Relaxed point defects in C2B5N5 (P-1)

Each is one defect in a periodic cell, named by the atoms that it adds and removes. Nearby atoms may have rearranged, and its site needn't be the most stable one. Unless it was free, the lattice is the bulk crystal's, which may come from another functional.

One B vacancy (B89C36N90, charge -1), loosely relaxed in r2SCAN+rVV10:
215
Lattice="3.5873 6.4739 -6.5936 -3.5875 6.4816 6.5994 18.8705 2.1626 6.7569" pbc="T T T"
C 2.97 6.745 -4.917
C 4.192 6.051 -4.83
B 5.463 6.843 -4.791
B 7.968 6.84 -4.767
C 1.794 4.78 -1.586
B 11.816 6.129 -1.561
C 1.795 6.194 -1.587
N 13.066 6.847 -1.591
B 13.067 8.288 -1.589
B 15.568 8.288 -1.642
N 11.815 9.006 -1.561
C 1.795 9.1 -1.592
C 1.797 10.513 -1.598
N 3.034 2.539 -1.525
B 3.072 3.988 -1.525
B 5.565 3.973 -1.464
N 4.324 4.691 -1.467
N 6.815 4.692 -1.463
B 4.294 6.126 -1.482
B 6.802 6.132 -1.466
B 9.31 6.13 -1.506
N 8.059 6.85 -1.48
N 10.563 6.848 -1.533
N 3.034 6.858 -1.514
N 5.549 6.851 -1.455
B 3.072 8.308 -1.522
B 5.565 8.292 -1.46
B 8.062 8.291 -1.483
B 10.564 8.289 -1.533
N 4.325 9.01 -1.467
N 6.816 9.01 -1.463
N 9.314 9.008 -1.505
B 4.294 10.445 -1.487
B 14.422 4.634 1.647
N 14.406 6.079 1.643
N 16.91 6.087 1.615
B 15.658 6.801 1.627
B 18.157 6.817 1.636
N 15.638 8.239 1.621
N 18.12 8.239 1.615
B 14.401 8.969 1.648
B 16.884 8.957 1.615
N 14.414 10.411 1.649
N 16.904 10.381 1.617
B 15.683 11.127 1.639
C -0.642 1.74 1.674
C 0.556 2.483 1.743
C 0.501 3.891 1.747
N 10.65 3.936 1.724
N 13.163 3.924 1.67
C -0.75 4.623 1.673
B 11.91 4.646 1.698
C -0.616 6.071 1.678
N 11.9 6.089 1.696
B 10.649 6.814 1.726
B 13.158 6.804 1.671
N 13.148 8.249 1.669
N 10.646 8.258 1.726
C -0.577 8.918 1.69
B 19.371 8.929 1.676
B 11.903 8.973 1.699
N 19.398 10.348 1.676
C -0.58 10.372 1.692
N 11.907 10.417 1.699
B 10.657 11.137 1.728
B 13.171 11.131 1.676
N 1.817 1.82 1.801
N 4.353 1.808 1.825
N 6.879 1.795 1.799
B 3.084 2.535 1.816
B 5.615 2.516 1.813
B 8.139 2.505 1.776
N 8.136 3.947 1.778
N 3.094 3.968 1.824
N 5.617 3.957 1.817
B 1.821 4.674 1.796
B 4.355 4.675 1.826
B 6.877 4.667 1.8
B 9.395 4.658 1.752
N 1.837 6.118 1.818
N 4.36 6.115 1.836
N 6.878 6.109 1.804
N 9.392 6.1 1.753
C 0.598 6.78 1.761
B 3.104 6.844 1.837
B 5.62 6.83 1.824
B 8.136 6.822 1.78
C 20.66 6.771 1.758
C 0.623 8.201 1.78
C 20.656 8.176 1.752
N 5.638 8.273 1.829
N 8.141 8.265 1.782
B 1.888 8.988 1.823
B 4.387 8.996 1.841
B 6.889 8.988 1.806
B 9.396 8.98 1.755
N 1.858 10.447 1.825
N 4.371 10.44 1.842
N 6.885 10.432 1.807
N 9.397 10.424 1.755
C 0.618 11.118 1.765
B 8.142 11.145 1.781
B 3.113 11.174 1.837
B 5.626 11.155 1.824
N 3.135 12.613 1.841
N 5.636 12.598 1.825
N 8.147 12.588 1.781
N 3.146 8.281 1.852
N 13.227 2.532 4.929
N 15.719 2.531 4.917
B 13.241 3.974 4.941
B 15.746 3.967 4.934
N 14.493 4.692 4.929
B 14.477 6.133 4.95
N 15.717 6.851 4.931
N 14.492 9.011 4.938
B 14.477 10.45 4.938
N 13.227 11.169 4.938
N 15.718 11.169 4.928
B 13.24 12.61 4.938
B 15.748 12.603 4.93
N 14.493 13.329 4.921
N 10.728 2.532 4.975
B 8.229 3.974 5.035
B 10.735 3.973 4.982
C 18.244 4.036 5.014
N 9.479 4.691 5.007
N 11.984 4.691 4.959
N 17.007 4.699 4.962
B 9.481 6.133 5.012
B 11.983 6.133 4.97
B 16.966 6.15 4.975
C -1.793 6.943 4.997
N 8.228 6.85 5.038
N 10.729 6.85 4.987
N 13.227 6.851 4.951
C 18.248 6.942 5.02
B 8.228 8.292 5.04
B 10.734 8.291 4.99
B 13.241 8.291 4.957
B 15.746 8.284 4.963
C -1.792 8.356 4.999
C 18.243 8.356 5.028
N 9.479 9.01 5.012
N 11.983 9.01 4.963
N 17.008 9.018 4.971
B 9.48 10.451 5.012
B 11.981 10.45 4.964
B 16.97 10.467 4.971
N 8.227 11.169 5.038
N 10.728 11.169 4.982
C 18.25 11.261 5.015
B 10.733 12.61 4.982
C 18.247 12.674 5.014
N 11.983 13.328 4.953
N 17.009 13.335 4.956
B 3.215 3.977 5.126
B 5.723 3.975 5.088
N -0.552 4.703 5.069
N 1.962 4.696 5.134
N 4.471 4.694 5.113
N 6.976 4.692 5.062
C 19.456 4.776 5.086
B 1.978 6.137 5.129
B 4.475 6.135 5.112
B 6.977 6.133 5.065
B -0.515 6.152 5.058
C 19.456 6.239 5.09
N 0.738 6.854 5.121
N 3.229 6.854 5.131
N 5.727 6.852 5.092
B 0.707 8.289 5.103
B 3.215 8.295 5.128
B 5.722 8.294 5.092
N 1.963 9.015 5.137
N 4.471 9.013 5.117
N 6.976 9.011 5.067
C 19.457 9.095 5.094
B 4.475 10.454 5.115
B 6.977 10.452 5.067
C 19.457 10.559 5.091
N 5.726 11.171 5.094
C 19.458 13.413 5.082
B 14.576 4.63 8.242
N 14.705 6 8.249
N 12.151 6.089 8.242
B 13.491 6.788 8.238
N 10.86 8.245 8.25
N 13.403 8.238 8.213
N 15.921 8.316 8.22
B 12.139 8.944 8.229
B 14.665 8.977 8.214
N 12.084 10.395 8.224
N 14.572 10.435 8.21
B 13.327 11.126 8.216
C 16.97 4.611 8.347
N 7.078 6.105 8.321
N 9.605 6.098 8.27
B 5.82 6.824 8.349
B 8.346 6.814 8.296
B 10.889 6.804 8.254
N 5.812 8.266 8.349
N 8.333 8.255 8.295
B 7.075 8.975 8.323
B 9.6 8.962 8.272
C 17.045 8.989 8.328
C 17.092 10.409 8.341
B 15.806 11.154 8.269
N 15.839 12.598 8.274
C 16.913 6.029 8.353
B 3.302 6.835 8.397
B 10.889 8.295 11.518
B 13.384 8.31 11.547
C 14.662 9.105 11.602
C 15.87 8.402 11.672

One B vacancy (B89C36N90, charge -2, atomic moments summing to 0.8 μB), loosely relaxed in r2SCAN+rVV10:
215
Lattice="3.5873 6.4739 -6.5936 -3.5875 6.4816 6.5994 18.8705 2.1626 6.7569" pbc="T T T"
C 3.012 6.697 -4.901
C 4.22 5.997 -4.805
B 5.501 6.794 -4.745
B 8 6.818 -4.725
N 13.033 6.859 -1.907
B 13.039 8.27 -1.778
B 15.541 8.285 -1.765
B 11.814 6.151 -1.732
C 1.777 4.802 -1.571
C 1.781 6.216 -1.575
N 10.545 6.86 -1.575
B 10.551 8.297 -1.559
N 11.795 9.014 -1.608
C 1.777 9.12 -1.566
C 1.782 10.535 -1.567
N 3.017 2.56 -1.485
B 3.059 4.01 -1.487
B 9.305 6.144 -1.503
N 3.015 6.879 -1.485
B 3.058 8.329 -1.482
N 9.295 9.021 -1.472
B 5.556 3.99 -1.41
N 4.307 4.711 -1.424
N 6.798 4.707 -1.422
B 4.283 6.145 -1.438
B 6.795 6.148 -1.422
N 5.532 6.868 -1.411
N 8.042 6.864 -1.448
B 5.555 8.309 -1.404
B 8.052 8.305 -1.437
N 4.307 9.028 -1.415
N 6.797 9.025 -1.406
B 4.284 10.464 -1.424
B 15.659 6.794 1.523
N 13.162 8.239 1.536
N 15.661 8.236 1.515
B 14.408 8.955 1.508
B 16.903 8.955 1.533
N 14.431 10.395 1.515
N 16.931 10.396 1.537
B 15.672 11.118 1.518
N 13.149 3.912 1.638
B 14.393 4.633 1.574
N 11.906 6.084 1.635
N 14.411 6.076 1.556
N 16.923 6.078 1.552
B 13.156 6.798 1.558
B 18.17 6.806 1.59
N 18.152 8.241 1.576
B 11.916 8.976 1.612
B 13.177 11.118 1.598
C -0.575 1.688 1.693
B 8.153 2.487 1.749
N 10.65 3.916 1.727
C -0.575 4.543 1.696
B 9.407 4.649 1.747
B 11.893 4.633 1.664
C -0.572 6.007 1.696
B 10.66 6.819 1.695
N 10.667 8.262 1.717
C -0.575 8.861 1.695
B 19.398 8.944 1.656
C -0.575 10.324 1.695
N 11.931 10.407 1.655
N 19.439 10.395 1.657
N 8.12 12.604 1.73
N 6.871 1.802 1.772
C 0.636 2.43 1.782
B 5.645 2.51 1.834
C 0.633 3.845 1.792
N 5.648 3.957 1.85
N 8.145 3.958 1.774
B 6.91 4.671 1.824
N 6.907 6.119 1.836
N 9.409 6.103 1.75
C 20.671 6.74 1.753
C 0.639 6.75 1.784
B 8.168 6.837 1.803
C 0.635 8.163 1.791
C 20.677 8.155 1.751
N 8.174 8.282 1.824
B 9.431 9.014 1.826
C 0.639 11.065 1.784
N 5.644 12.587 1.846
N 1.87 1.771 1.851
N 4.378 1.788 1.865
B 3.138 2.507 1.875
N 3.164 3.945 1.887
B 1.916 4.64 1.854
B 4.413 4.67 1.883
N 1.875 6.091 1.855
N 4.393 6.112 1.888
B 3.144 6.828 1.888
B 5.66 6.834 1.877
N 3.169 8.263 1.895
N 5.668 8.274 1.882
B 1.919 8.958 1.855
B 4.423 8.985 1.896
B 6.928 9.007 1.869
N 1.876 10.407 1.854
N 4.397 10.422 1.886
N 6.923 10.442 1.867
B 3.148 11.142 1.883
B 5.668 11.151 1.869
B 8.206 11.213 1.866
N 3.16 12.577 1.889
N 9.452 10.448 1.955
B 10.734 11.148 2.082
N 10.915 12.449 2.647
B 10.709 12.603 4.235
N 11.974 13.353 4.747
N 10.706 2.541 4.845
N 10.701 11.164 4.803
N 13.204 11.186 4.825
B 13.196 12.638 4.826
N 13.213 2.55 4.909
N 15.705 2.554 4.908
B 10.708 3.97 4.918
B 13.215 3.984 4.904
B 15.725 3.988 4.906
N 11.966 4.702 4.922
N 14.477 4.712 4.899
N 16.992 4.722 4.933
B 11.955 6.141 4.942
B 14.452 6.151 4.891
B 16.951 6.172 4.928
N 13.209 6.864 4.915
N 15.702 6.872 4.887
B 13.211 8.308 4.915
B 15.721 8.309 4.888
N 14.473 9.03 4.879
N 16.99 9.04 4.92
B 9.471 10.467 4.938
B 11.934 10.472 4.867
B 14.441 10.475 4.857
B 16.947 10.492 4.924
N 8.209 11.18 4.949
N 15.7 11.189 4.879
B 15.719 12.627 4.904
N 14.478 13.35 4.903
N 16.991 13.358 4.942
B 8.209 3.974 5.04
C 18.229 4.062 5.003
N 9.461 4.698 4.999
B 9.458 6.136 5.041
N 10.711 6.857 5.001
C -1.809 6.965 5.03
C 18.232 6.966 4.988
B 10.71 8.302 5.007
C -1.805 8.38 5.027
C 18.227 8.38 4.995
N 11.966 9.019 4.962
C 18.231 11.284 4.995
C 18.227 12.699 5.007
N -0.57 4.723 5.117
N 6.959 4.701 5.118
C 19.442 4.8 5.088
B 6.96 6.143 5.141
B -0.527 6.174 5.117
C 19.44 6.264 5.086
N 8.211 6.857 5.103
B 8.212 8.301 5.102
N 6.962 9.023 5.116
N 9.462 9.015 5.055
C 19.441 9.118 5.085
B 6.972 10.467 5.063
C 19.439 10.582 5.088
N 5.71 11.184 5.106
C 19.442 13.436 5.095
B 3.207 3.994 5.203
B 5.71 3.987 5.151
N 1.944 4.714 5.202
N 4.454 4.707 5.188
B 1.97 6.155 5.21
B 4.468 6.15 5.22
N 0.72 6.873 5.184
N 3.211 6.87 5.209
N 5.712 6.864 5.162
B 0.698 8.309 5.167
B 3.209 8.31 5.207
B 5.715 8.304 5.182
N 1.945 9.032 5.192
N 4.456 9.027 5.177
B 4.468 10.467 5.162
N 12.079 6.085 8.12
B 14.588 4.652 8.185
N 9.59 6.081 8.217
N 14.566 6.088 8.178
B 10.819 6.802 8.167
B 13.316 6.805 8.151
N 10.826 8.243 8.225
N 13.338 8.245 8.171
B 12.07 8.961 8.183
B 14.585 8.972 8.206
N 12.067 10.402 8.177
N 14.561 10.406 8.192
B 13.309 11.121 8.164
C 17.085 4.586 8.349
C 17.09 6.001 8.349
B 15.811 6.79 8.258
N 15.853 8.241 8.26
N 5.776 8.291 8.303
B 9.55 8.944 8.296
C 17.089 10.319 8.35
B 15.808 11.108 8.26
N 15.85 12.558 8.257
B 3.34 6.835 8.378
B 7.033 8.908 8.376
C 17.087 8.905 8.353
N 8.321 8.214 8.459
B 8.354 6.76 8.635
B 10.864 8.314 11.499
B 13.364 8.335 11.54
C 14.646 9.129 11.596
C 15.854 8.426 11.689

One C vacancy (B90C35N90, charge +2), loosely relaxed in r2SCAN+rVV10:
215
Lattice="3.5873 6.4739 -6.5936 -3.5875 6.4816 6.5994 18.8705 2.1626 6.7569" pbc="T T T"
C 4.205 6.012 -4.855
C 2.991 6.689 -4.927
B 5.483 6.799 -4.806
B 7.986 6.829 -4.763
C 1.791 4.789 -1.568
B 11.81 6.126 -1.561
C 1.798 6.202 -1.581
N 13.061 6.846 -1.588
B 13.059 8.286 -1.587
B 15.556 8.289 -1.639
N 11.81 9.005 -1.559
C 1.792 9.107 -1.619
C 1.801 10.522 -1.624
N 3.03 2.544 -1.498
B 3.074 3.996 -1.502
B 5.57 3.975 -1.451
N 4.32 4.694 -1.457
N 6.811 4.692 -1.466
B 4.298 6.128 -1.473
B 6.806 6.132 -1.465
B 9.31 6.128 -1.506
N 8.054 6.849 -1.487
N 10.558 6.846 -1.534
N 3.029 6.863 -1.513
N 5.544 6.853 -1.464
B 3.074 8.314 -1.528
B 5.57 8.292 -1.46
B 8.064 8.289 -1.483
B 10.561 8.286 -1.532
N 4.32 9.012 -1.484
N 6.81 9.01 -1.471
N 9.309 9.006 -1.508
B 4.3 10.448 -1.484
C -0.594 4.611 1.644
B 14.399 4.658 1.646
N 14.41 6.1 1.649
N 16.915 6.092 1.624
B 15.654 6.817 1.629
B 18.156 6.812 1.638
N 15.656 8.261 1.631
N 18.138 8.253 1.626
B 14.399 8.98 1.648
B 16.892 8.971 1.625
N 16.931 10.419 1.641
B 15.663 11.139 1.643
C -0.598 1.702 1.665
C 0.631 2.437 1.714
C 0.545 3.86 1.72
N 13.154 3.944 1.673
N 10.646 3.951 1.725
B 11.898 4.665 1.696
C -0.605 6.024 1.665
N 11.903 6.107 1.698
C 20.659 6.737 1.742
C 0.641 6.762 1.734
B 10.649 6.829 1.724
B 13.152 6.823 1.67
C 20.661 8.15 1.744
C 0.624 8.174 1.741
N 10.65 8.271 1.725
N 13.154 8.266 1.673
C -0.576 8.879 1.663
B 19.382 8.916 1.675
B 11.9 8.987 1.697
C -0.581 10.328 1.661
N 11.907 10.429 1.7
N 14.419 10.423 1.654
N 19.444 10.412 1.695
C 0.635 11.074 1.733
B 10.651 11.148 1.727
B 13.158 11.142 1.674
N 1.834 1.8 1.777
N 4.364 1.798 1.824
N 6.882 1.798 1.802
B 3.129 2.527 1.814
B 5.634 2.516 1.821
B 8.143 2.513 1.78
N 3.118 3.955 1.825
N 5.627 3.955 1.822
N 8.137 3.954 1.779
B 1.877 4.66 1.788
B 4.387 4.676 1.835
B 6.89 4.673 1.806
B 9.394 4.67 1.753
N 1.847 6.103 1.798
N 4.373 6.113 1.837
N 6.887 6.113 1.805
N 9.395 6.111 1.752
B 3.137 6.837 1.832
B 5.642 6.833 1.829
B 8.145 6.833 1.782
N 3.154 8.268 1.839
N 5.642 8.273 1.828
N 8.144 8.274 1.781
B 1.912 8.964 1.799
B 4.405 8.995 1.842
B 6.898 8.993 1.809
B 9.399 8.99 1.755
N 1.858 10.419 1.797
N 4.373 10.435 1.837
N 6.887 10.435 1.807
N 9.397 10.432 1.755
B 3.129 11.157 1.83
B 5.639 11.153 1.829
B 8.146 11.152 1.784
N 3.14 12.597 1.833
N 5.638 12.595 1.827
N 8.145 12.593 1.783
N 13.222 2.536 4.942
N 15.713 2.539 4.926
B 13.226 3.976 4.942
B 15.734 3.973 4.938
N 14.488 4.698 4.946
B 14.462 6.138 4.936
N 13.221 6.855 4.948
B 13.226 8.296 4.939
B 15.732 8.294 4.938
N 14.486 9.017 4.931
B 14.461 10.457 4.923
B 16.958 10.477 4.947
N 13.221 11.173 4.939
N 15.712 11.176 4.917
B 13.226 12.614 4.936
B 15.733 12.611 4.92
N 14.487 13.335 4.925
N 17.003 13.344 4.936
N 10.723 2.532 4.983
B 8.223 3.971 5.035
B 10.723 3.973 4.982
C 18.235 4.047 5.028
N 9.474 4.69 5.009
N 11.979 4.693 4.965
N 17.002 4.708 4.983
B 9.471 6.131 5.009
B 11.968 6.134 4.96
B 16.959 6.159 4.981
N 8.222 6.849 5.037
N 10.723 6.851 4.985
N 15.711 6.857 4.951
C -1.796 6.952 5.009
C 18.241 6.953 5.04
B 8.222 8.29 5.038
B 10.723 8.291 4.982
C -1.788 8.366 5.022
C 18.235 8.366 5.027
N 9.474 9.009 5.011
N 11.978 9.012 4.961
N 17 9.026 4.96
B 9.471 10.449 5.01
B 11.968 10.453 4.957
N 8.222 11.168 5.037
N 10.723 11.169 4.984
C 18.242 11.27 4.984
B 10.723 12.61 4.983
C 18.236 12.684 4.987
N 11.978 13.331 4.961
B 3.219 3.977 5.131
B 5.722 3.973 5.091
N -0.556 4.708 5.061
N 1.958 4.698 5.134
N 4.466 4.693 5.112
N 6.971 4.69 5.062
C 19.452 4.788 5.112
B 1.982 6.138 5.146
B 4.477 6.134 5.118
B 6.973 6.131 5.065
B -0.513 6.16 5.078
C 19.452 6.248 5.112
N 0.733 6.857 5.14
N 3.224 6.855 5.135
N 5.722 6.851 5.091
B 0.712 8.292 5.134
B 3.218 8.295 5.139
B 5.722 8.292 5.094
N 1.958 9.017 5.146
N 4.466 9.012 5.116
N 6.971 9.009 5.065
C 19.451 9.106 5.089
B 6.973 10.45 5.066
B 4.476 10.453 5.118
C 19.452 10.566 5.066
N 5.722 11.169 5.09
C 19.454 13.425 5.051
N 12.104 6.103 8.243
B 10.831 6.824 8.25
B 13.346 6.82 8.241
N 13.351 8.25 8.233
N 10.83 8.261 8.25
B 12.074 8.976 8.231
B 14.578 8.98 8.248
N 12.069 10.414 8.231
N 14.559 10.41 8.228
B 13.305 11.132 8.22
B 14.573 4.653 8.27
N 7.067 6.115 8.321
N 9.582 6.109 8.27
N 14.652 6.088 8.267
B 8.321 6.829 8.293
B 15.836 6.837 8.311
N 15.881 8.247 8.29
N 8.318 8.269 8.295
B 7.063 8.992 8.323
B 9.567 8.985 8.268
C 17.076 10.34 8.344
B 15.791 11.125 8.275
N 15.838 12.569 8.272
C 17.057 4.481 8.388
B 3.31 6.838 8.403
B 5.814 6.835 8.35
N 5.808 8.276 8.351
C 17.08 8.954 8.353
B 10.875 8.3 11.521
B 13.373 8.322 11.542
C 14.656 9.116 11.598
C 15.866 8.413 11.667

One C vacancy (B90C35N90, charge -2), loosely relaxed in r2SCAN+rVV10:
215
Lattice="3.5873 6.4739 -6.5936 -3.5875 6.4816 6.5994 18.8705 2.1626 6.7569" pbc="T T T"
C 2.95 6.749 -4.921
C 4.174 6.055 -4.829
B 7.953 6.838 -4.777
B 5.443 6.851 -4.793
C 1.798 4.79 -1.589
B 11.818 6.144 -1.563
C 1.8 6.203 -1.589
N 13.069 6.861 -1.593
B 13.07 8.303 -1.591
B 15.573 8.302 -1.642
N 11.818 9.021 -1.563
C 1.799 9.109 -1.597
C 1.801 10.522 -1.605
N 3.038 2.551 -1.533
B 3.075 3.999 -1.535
B 5.567 3.985 -1.477
N 4.33 4.703 -1.479
N 6.819 4.706 -1.471
B 4.295 6.139 -1.499
B 6.804 6.147 -1.478
B 9.312 6.145 -1.511
N 3.039 6.87 -1.529
N 5.554 6.864 -1.469
N 8.063 6.864 -1.487
N 10.566 6.863 -1.535
B 3.076 8.319 -1.546
B 5.567 8.305 -1.484
B 8.063 8.306 -1.494
B 10.566 8.305 -1.536
N 4.331 9.022 -1.489
N 6.82 9.024 -1.479
N 9.318 9.023 -1.511
B 4.295 10.457 -1.519
N 16.886 6.072 1.628
B 15.642 6.79 1.641
B 18.135 6.804 1.646
N 15.616 8.229 1.63
N 18.088 8.218 1.614
B 16.866 8.948 1.62
N 16.889 10.376 1.617
B 15.676 11.121 1.645
C -0.677 1.739 1.667
C 0.52 2.496 1.747
N 10.636 3.926 1.72
N 13.149 3.911 1.671
B 9.38 4.649 1.745
B 11.897 4.634 1.698
B 14.411 4.617 1.655
C -0.791 4.651 1.686
C -0.62 6.088 1.689
N 9.378 6.093 1.747
N 11.887 6.079 1.698
N 14.39 6.065 1.653
B 10.637 6.804 1.725
B 13.146 6.792 1.679
N 10.634 8.249 1.725
N 13.134 8.238 1.677
C 20.637 8.169 1.748
C -0.589 8.931 1.703
B 19.343 8.903 1.667
B 11.892 8.964 1.703
B 14.387 8.962 1.657
N 19.362 10.302 1.66
C -0.593 10.378 1.701
N 11.895 10.407 1.7
N 14.401 10.404 1.655
B 10.646 11.128 1.726
B 13.161 11.123 1.68
N 1.797 1.82 1.801
N 4.337 1.803 1.816
N 6.866 1.789 1.789
B 3.055 2.532 1.81
B 5.595 2.509 1.802
B 8.125 2.498 1.766
C 0.459 3.907 1.752
N 8.121 3.94 1.768
N 3.078 3.967 1.819
N 5.604 3.95 1.807
B 1.786 4.666 1.799
B 4.333 4.669 1.816
B 6.859 4.661 1.789
N 1.823 6.118 1.823
N 4.346 6.111 1.829
N 6.864 6.103 1.794
C 0.584 6.798 1.772
B 3.081 6.838 1.833
B 5.601 6.825 1.812
B 8.121 6.814 1.771
C 20.646 6.771 1.763
C 0.611 8.217 1.791
N 5.626 8.269 1.819
N 8.13 8.258 1.775
B 1.875 8.994 1.827
B 4.37 8.992 1.833
B 6.875 8.981 1.796
B 9.384 8.972 1.75
N 4.359 10.438 1.836
N 6.874 10.426 1.799
N 9.385 10.416 1.751
N 1.847 10.451 1.829
C 0.604 11.126 1.769
B 5.611 11.149 1.814
B 8.129 11.138 1.774
B 3.096 11.176 1.831
N 3.123 12.614 1.836
N 5.625 12.592 1.816
N 8.136 12.581 1.775
N 3.135 8.28 1.85
N 13.229 2.545 4.928
N 15.721 2.543 4.92
B 13.247 3.987 4.946
B 15.752 3.98 4.948
N 14.495 4.705 4.938
N 13.229 11.182 4.949
B 13.245 12.623 4.946
B 15.754 12.616 4.947
N 14.495 13.342 4.929
N 10.731 2.546 4.972
B 8.232 3.989 5.031
B 10.739 3.988 4.981
C 18.249 4.048 5.027
N 9.483 4.706 5.003
N 11.987 4.705 4.958
N 17.009 4.71 4.972
B 9.484 6.147 5.009
B 11.988 6.147 4.974
B 14.484 6.146 4.971
B -0.512 6.161 5.037
B 16.972 6.16 5.014
N 8.231 6.865 5.032
N 10.731 6.865 4.985
N 13.23 6.864 4.961
N 15.72 6.863 4.963
C -1.79 6.953 4.989
C 18.251 6.955 5.049
B 8.231 8.307 5.035
B 10.738 8.306 4.991
B 13.247 8.304 4.974
B 15.751 8.296 5.002
C -1.789 8.365 4.998
N 9.482 9.024 5.008
N 11.986 9.024 4.969
N 14.494 9.024 4.964
N 17.01 9.029 5.004
B 9.483 10.465 5.01
B 11.985 10.464 4.971
B 14.482 10.462 4.961
B 16.975 10.477 5.002
N 8.23 11.184 5.035
N 10.73 11.183 4.982
N 15.721 11.181 4.953
C 18.252 11.273 5.035
B 10.737 12.624 4.983
C 18.252 12.686 5.026
N 11.986 13.342 4.954
N 17.011 13.347 4.968
B 3.216 3.991 5.105
B 5.724 3.991 5.079
N -0.549 4.714 5.055
N 1.967 4.709 5.112
N 4.476 4.709 5.101
N 6.98 4.707 5.057
C 19.461 4.787 5.096
B 1.979 6.149 5.105
B 6.979 6.149 5.057
B 4.476 6.15 5.098
C 19.458 6.251 5.103
N 0.742 6.866 5.101
N 3.232 6.868 5.117
N 5.73 6.867 5.083
B 0.707 8.3 5.085
B 3.216 8.309 5.114
B 5.724 8.308 5.084
C 18.25 8.368 5.055
N 1.966 9.027 5.126
N 4.475 9.027 5.109
N 6.979 9.026 5.061
C 19.463 9.107 5.106
B 4.476 10.468 5.107
B 6.979 10.467 5.062
C 19.46 10.57 5.1
N 5.73 11.186 5.089
C 19.462 13.425 5.085
B 14.572 4.618 8.243
N 12.156 6.082 8.246
B 13.524 6.767 8.247
N 13.402 8.226 8.217
N 15.91 8.322 8.225
B 12.138 8.925 8.234
B 14.668 8.977 8.218
N 12.07 10.38 8.23
N 14.557 10.434 8.22
B 13.314 11.114 8.229
C 16.933 4.587 8.339
N 14.767 6.007 8.263
N 7.068 6.096 8.317
N 9.597 6.089 8.27
B 16.691 6.104 8.346
B 5.809 6.815 8.343
B 8.339 6.805 8.294
B 10.892 6.791 8.258
N 8.322 8.246 8.292
N 10.852 8.232 8.25
N 5.799 8.257 8.343
B 9.594 8.949 8.272
B 7.063 8.965 8.319
C 17.043 9.007 8.336
C 17.078 10.418 8.349
B 15.792 11.157 8.279
N 15.82 12.597 8.284
B 3.288 6.829 8.387
B 10.895 8.308 11.523
B 13.389 8.322 11.558
C 14.664 9.118 11.611
C 15.872 8.413 11.672
